Relaxed structures: Fd-3m Ca2Ta2O7(100) on I4/mmm Ca4As2O(001)

2 cells of Ca2Ta2O7(100) on 5 of Ca4As2O(001), with [010] along [2-10]; the film is strained by −2.7% and −2.7% in the plane and +2.0% along its normal. The learned potential PET-MAD placed the film on the substrate, for up to three pairs of terminations. DFT then relaxed up to 6 Å on each side of the interface, with the rest of the substrate held and the rest of the film rigid, and the same atoms of each slab alone.

The interface (30 As, 88 Ca, 113 O and 28 Ta atoms), relaxed in r2SCAN+rVV10:
259
Lattice="4.5304 9.0607 0 -9.0607 4.5304 0 0 0 56" pbc="T T F"
Ca 0.002 0.004 7.083
Ca -4.529 4.535 7.083
Ca 0.001 4.535 7.083
Ca -4.529 9.065 7.083
Ca 0.002 9.065 7.083
As -2.268 2.263 7.489
As -6.798 6.793 7.489
As -2.268 6.793 7.489
As 2.263 6.793 7.489
As -2.268 11.324 7.489
Ca -0.003 2.265 9.604
Ca -6.798 4.53 9.601
O -4.531 4.529 9.554
Ca -2.268 4.53 9.601
O -0.001 4.529 9.554
Ca 2.263 4.53 9.601
Ca -4.533 6.795 9.604
Ca -0.003 6.795 9.604
O -4.531 9.06 9.554
Ca -2.268 9.061 9.601
O -0.001 9.06 9.554
Ca 2.263 9.061 9.601
O 4.53 9.06 9.554
Ca -4.533 11.326 9.604
Ca -0.003 11.326 9.604
As -2.265 2.265 11.702
As -6.796 6.795 11.702
As -2.265 6.795 11.702
As 2.265 6.795 11.702
As -2.265 11.326 11.702
Ca 0 0 12.231
Ca -4.53 4.53 12.231
Ca 0 4.53 12.231
Ca -4.53 9.061 12.231
Ca 0 9.061 12.231
Ca -2.265 2.265 14.647
Ca -6.796 6.795 14.647
Ca -2.265 6.795 14.647
Ca 2.265 6.795 14.647
Ca -2.265 11.326 14.647
As 0 0 15.176
As -4.53 4.53 15.176
As 0 4.53 15.176
As -4.53 9.061 15.176
As 0 9.061 15.176
Ca -4.53 2.265 17.278
O -2.265 2.265 17.278
Ca 0 2.265 17.278
Ca -6.796 4.53 17.278
Ca -2.265 4.53 17.278
Ca 2.265 4.53 17.278
O -6.796 6.795 17.278
Ca -4.53 6.795 17.278
O -2.265 6.795 17.278
Ca 0 6.795 17.278
O 2.265 6.795 17.278
Ca -2.265 9.061 17.278
Ca 2.265 9.061 17.278
Ca -4.53 11.326 17.278
O -2.265 11.326 17.278
As 0 0 19.381
As -4.53 4.53 19.381
As 0 4.53 19.381
As -4.53 9.061 19.381
As 0 9.061 19.381
Ca -2.265 2.265 19.91
Ca -6.796 6.795 19.91
Ca -2.265 6.795 19.91
Ca 2.265 6.795 19.91
Ca -2.265 11.326 19.91
Ca 0 0 22.326
Ca -4.53 4.53 22.326
Ca 0 4.53 22.326
Ca -4.53 9.061 22.326
Ca 0 9.061 22.326
As -2.265 2.265 22.855
As -6.796 6.795 22.855
As -2.265 6.795 22.855
As 2.265 6.795 22.855
As -2.265 11.326 22.855
O -4.509 9.074 24.622
O -4.562 4.579 24.692
O -4.481 13.527 24.681
Ca -4.548 2.359 24.785
Ca -2.307 9.063 24.837
O 0.019 9.102 24.847
Ca 2.357 9.081 24.847
Ca 0.063 2.185 24.854
Ca -2.319 4.508 24.906
O -0.028 4.519 24.863
Ca 0.022 6.796 24.859
Ca -6.75 9.068 24.851
Ca -4.601 6.824 25.006
Ca -4.539 11.302 25.12
Ca -6.801 4.541 25.269
As -6.756 7.036 26.927
As -2.237 2.339 27.016
As 2.04 6.816 27.069
Ca 0.184 9.425 27.12
As -2.298 10.897 27.147
Ca 0.021 4.197 27.201
As -1.832 6.709 27.365
O -8.533 4.321 28.551
Ca 2.835 9.03 28.838
Ta 0.123 6.745 28.933
Ca -3.427 4.428 29.041
Ca -6.043 9.003 29.054
O -5.613 4.346 29.167
O 0.46 8.682 29.199
Ta -2.575 12.407 29.202
O 0.635 4.982 29.357
Ca -7.9 6.395 29.514
Ca -1.908 9.005 29.489
O -0.867 7.09 30.632
O -2.34 10.996 30.615
O -6.473 7.503 30.675
O -3.599 5.896 30.765
O -5.133 10.183 30.755
O -2.954 3.094 30.865
O -7.599 4.481 30.93
O 3.001 8.348 30.918
O -0.477 1.849 31.21
O -2.98 8.522 31.364
Ta -2.421 6.731 31.894
Ta -3.741 10.231 31.942
Ca -5.705 5.77 31.968
Ta 4.382 9.027 31.974
Ta -1.532 3.222 32.063
Ca 1.037 7.954 32.217
Ca -0.285 11.397 32.23
Ca 2.144 4.451 32.255
O -1.447 5.085 32.309
O -4.171 11.888 32.856
O 0.14 3.428 33.343
O -5.274 4.032 33.347
O -2.12 10.272 33.347
O -8.077 5.314 33.441
O 1.561 6.266 33.371
O -3.747 6.68 33.395
O -1.194 7.567 33.39
O 2.935 9.103 33.393
O -4.762 9.349 33.369
O -2.576 2.713 33.507
O -6.357 7.321 33.91
O 0.408 9.664 33.853
Ta 0.951 2.259 34.644
Ta -1.332 9.055 34.618
Ca -0.17 5.67 34.707
Ca 3.276 6.754 34.731
Ta -4.659 7.894 34.685
Ca -2.491 12.492 34.681
Ca -3.655 4.534 34.839
Ta 2.114 10.151 34.756
O -0.734 1.689 35.448
O -2.999 8.484 35.448
O -3.255 2.321 36.019
O 0.901 3.697 36.027
O -1.867 5.086 36.024
O -7.274 5.59 36.02
O -4.632 6.474 36.026
O -0.478 7.855 36.02
O 2.163 8.739 36.026
O -5.52 9.117 36.019
O -1.364 10.492 36.027
O -4.132 11.881 36.024
O -5.266 3.952 36.6
O 1.529 6.218 36.6
Ta -5.83 5.652 37.35
Ta 0.966 7.918 37.35
Ca -1.302 3.387 37.352
Ta 2.098 4.519 37.35
Ca -2.432 6.785 37.351
Ca 4.364 9.051 37.351
Ca -3.568 10.183 37.352
Ta -0.167 11.314 37.35
O -6.398 7.35 38.102
O 0.398 9.616 38.102
O -0.733 1.689 38.68
O -3.501 3.075 38.676
O 0.653 4.457 38.679
O -7.024 4.83 38.675
O -4.386 5.719 38.681
O -0.229 7.095 38.675
O 2.41 7.984 38.681
O -2.999 8.485 38.68
O -5.766 9.87 38.676
O -1.612 11.252 38.679
O -1.867 5.088 39.257
O -4.132 11.884 39.257
Ca 0.966 2.255 40.006
Ta -3.567 4.52 40.005
Ta -0.167 5.654 40.006
Ta 3.229 6.785 40.005
Ca -4.698 7.919 40.006
Ca -1.299 9.051 40.006
Ca 2.098 10.184 40.006
Ta -2.432 12.449 40.006
O -5.264 3.954 40.759
O 1.532 6.219 40.759
O -2.743 3.325 41.331
O -0.102 4.209 41.336
O -7.785 4.587 41.33
O -3.629 5.962 41.337
O -0.99 6.852 41.33
O -6.397 7.351 41.335
O 3.167 8.227 41.337
O 0.399 9.616 41.335
O -5.008 10.12 41.331
O -2.367 11.005 41.336
O -0.736 1.687 41.91
O -3.001 8.483 41.91
Ca -5.824 5.632 42.637
Ta -2.442 6.784 42.637
Ca 0.972 7.897 42.637
Ta 4.353 9.049 42.637
Ta -1.402 3.361 42.684
Ca 2.09 4.511 42.68
Ta -3.667 10.157 42.684
Ca -0.175 11.306 42.68
O -1.859 5.103 43.38
O -4.124 11.898 43.38
O -2.508 2.478 43.887
O -3.923 6.641 43.911
O 2.873 8.907 43.911
O -4.773 9.274 43.887
O -5.299 3.943 43.974
O 1.497 6.208 43.974
O 0.087 3.572 44.109
O -8.1 5.306 44.145
O -1.305 7.571 44.145
O -2.178 10.368 44.109
O -6.517 7.321 44.529
O 0.278 9.586 44.529
Ta 0.806 2.337 45.261
Ca -0.238 5.743 45.318
Ta -4.747 7.636 45.345
Ta -1.459 9.132 45.261
Ta 2.049 9.901 45.345
Ca -2.503 12.538 45.318
Ca -3.61 4.54 45.354
Ca 3.186 6.805 45.354
O -0.788 1.587 46.03
O -3.053 8.382 46.03
O -3.324 2.363 46.383
O -5.589 9.159 46.383
O -1.711 4.681 46.492
O -4.851 6.274 46.477
O 1.945 8.539 46.477
O -3.976 11.477 46.492
O 1.148 2.918 47.117
O -1.117 9.714 47.117
O -5.664 3.635 47.259
O 1.131 5.9 47.259
Ta 2.163 4.505 47.697
Ta -0.102 11.301 47.697
Ca -1.511 3.089 47.773
Ca -3.777 9.885 47.773
O -3.497 2.544 49.073
O -5.762 9.339 49.073

The strained slab of Fd-3m Ca2Ta2O7(100) alone (28 Ca, 98 O and 28 Ta atoms), relaxed in r2SCAN+rVV10:
154
Lattice="4.5304 9.0607 0 -9.0607 4.5304 0 0 0 34.56" pbc="T T F"
O -0.812 7.045 6.896
O -2.022 11.234 6.931
Ca -1.87 9.01 7.813
Ca 0.79 2.428 8.315
Ta -0.622 6.147 8.453
Ta -2.229 12.17 8.467
O -0.822 4.142 8.883
O -7.864 4.765 8.921
O -2.623 6.115 9.02
O -5.239 3.945 9.088
O 1.099 6.053 9.083
O -4.017 11.43 9.212
O 2.829 8.462 9.44
O -6.682 7.496 9.454
O -0.854 7.788 9.512
O -1.699 10.622 9.555
O -3.385 8.65 9.87
O -0.646 1.824 10.03
Ta 4.294 8.943 10.318
Ca 2.266 4.763 10.649
Ca -5.877 5.785 10.573
Ta -2.47 7.076 10.615
Ta -1.122 3.565 10.724
Ca 1.082 7.963 10.749
Ta -3.404 10.419 10.724
Ca -4.641 2.538 10.901
O -1.743 5.312 11.316
O -4.082 12.083 11.581
O -2.483 2.774 11.834
O 0.305 3.718 11.892
O -7.963 5.528 11.898
O -3.9 6.86 11.897
O -4.694 9.57 11.933
O -1.25 7.776 12.014
O 3.025 9.184 11.975
O -5.222 4.192 12.05
O 1.626 6.387 12.061
O -2.04 10.539 12.068
O 0.471 9.791 12.475
O -6.332 7.575 12.569
Ta 1.063 2.319 13.22
Ta -2.317 1.248 13.252
Ca -6.949 3.605 13.304
Ca -3.506 4.739 13.331
Ca -0.065 5.79 13.34
Ca 3.338 6.987 13.307
Ta -4.639 8.113 13.285
Ta -1.215 9.216 13.307
O -0.66 1.868 14.031
O -2.925 8.663 14.031
O -3.181 2.501 14.602
O 0.976 3.876 14.609
O -1.793 5.265 14.607
O -7.199 5.769 14.602
O -4.558 6.653 14.608
O -0.404 8.034 14.602
O 2.237 8.918 14.608
O -5.446 9.296 14.602
O -1.29 10.671 14.609
O -4.058 12.06 14.607
O -5.192 4.131 15.182
O 1.603 6.397 15.182
Ca -0.092 0.169 15.933
Ta -4.623 2.433 15.933
Ca -1.228 3.566 15.934
Ta 2.173 4.698 15.933
Ta -5.755 5.831 15.932
Ca -2.357 6.965 15.933
Ta 1.04 8.097 15.932
Ca -3.494 10.362 15.934
O -6.323 7.529 16.685
O 0.472 9.795 16.685
O -0.659 1.868 17.262
O -3.426 3.254 17.259
O 0.727 4.636 17.262
O -6.95 5.009 17.258
O -4.311 5.898 17.264
O -0.155 7.274 17.258
O 2.484 8.163 17.264
O -2.924 8.664 17.262
O -5.692 10.049 17.259
O -1.538 11.431 17.262
O -1.793 5.268 17.84
O -4.058 12.063 17.84
Ca -2.358 1.302 18.589
Ca 1.04 2.434 18.588
Ta -6.888 3.567 18.589
Ta -3.493 4.699 18.588
Ta -0.093 5.833 18.589
Ta 3.303 6.964 18.588
Ca -4.623 8.098 18.589
Ca -1.225 9.23 18.588
O -5.19 4.133 19.342
O 1.606 6.398 19.342
O -2.669 3.504 19.913
O -0.028 4.388 19.919
O -7.711 4.766 19.912
O -3.555 6.141 19.92
O -0.916 7.031 19.912
O -6.323 7.53 19.917
O 3.241 8.406 19.92
O 0.473 9.795 19.917
O -4.934 10.3 19.913
O -2.293 11.184 19.919
O -0.662 1.866 20.493
O -2.927 8.662 20.493
Ta -0.103 0.168 21.219
Ca -5.75 5.811 21.22
Ta -2.368 6.963 21.219
Ca 1.046 8.076 21.22
Ca -4.631 2.425 21.263
Ta -1.328 3.541 21.267
Ca 2.164 4.69 21.263
Ta -3.593 10.336 21.267
O -1.785 5.282 21.963
O -4.05 12.078 21.963
O -2.434 2.657 22.469
O -3.848 6.821 22.493
O 2.947 9.086 22.493
O -4.699 9.453 22.469
O -5.224 4.122 22.556
O 1.571 6.387 22.556
O 0.161 3.751 22.692
O -8.026 5.485 22.727
O -1.231 7.75 22.727
O -2.104 10.547 22.692
O -6.443 7.5 23.112
O 0.353 9.765 23.112
Ta 0.88 2.516 23.843
Ta -1.385 9.311 23.843
Ca -6.959 3.657 23.9
Ca -3.535 4.719 23.936
Ca -0.164 5.922 23.9
Ca 3.26 6.984 23.936
Ta -4.672 7.815 23.927
Ta 2.123 10.08 23.927
O -0.713 1.766 24.612
O -2.979 8.561 24.612
O -3.25 2.542 24.965
O -5.515 9.338 24.965
O -1.636 4.86 25.075
O -4.777 6.453 25.06
O 2.019 8.718 25.06
O -3.902 11.656 25.075
O 1.222 3.098 25.7
O -1.043 9.893 25.7
O -5.59 3.814 25.842
O 1.205 6.079 25.842
Ta -4.559 2.419 26.279
Ta 2.237 4.684 26.279
Ca -1.437 3.268 26.355
Ca -3.702 10.064 26.355
O -3.423 2.723 27.656
O -5.688 9.518 27.656
